Relaxed structures: Pd2Se3

In Pd2Se3, every Pd atom was replaced by Ni or Pt. Each began in the structure of Pd2Se3, and the atoms and the lattice relaxed within its symmetry.

Ni2Se3 (R-3m), held on the lattice of Pd2Se3, relaxed in r2SCAN+rVV10 (VASP):
{"group": "R-3m", "cell": {"a": 3.753, "c": 48.264}, "sites": [["Ni", "6c", 0, 0, 0.0521], ["Ni", "6c", 0, 0, 0.1536], ["Se", "6c", 0, 0, 0.2571], ["Se", "6c", 0, 0, 0.3616], ["Se", "6c", 0, 0, 0.4671]]}

Ni2Se3 (R-3m), held on the lattice of Pd2Se3, relaxed in rev-vdW-DF2 (VASP):
{"group": "R-3m", "cell": {"a": 3.777, "c": 47.658}, "sites": [["Ni", "6c", 0, 0, 0.0513], ["Ni", "6c", 0, 0, 0.1533], ["Se", "6c", 0, 0, 0.2575], ["Se", "6c", 0, 0, 0.3603], ["Se", "6c", 0, 0, 0.4662]]}
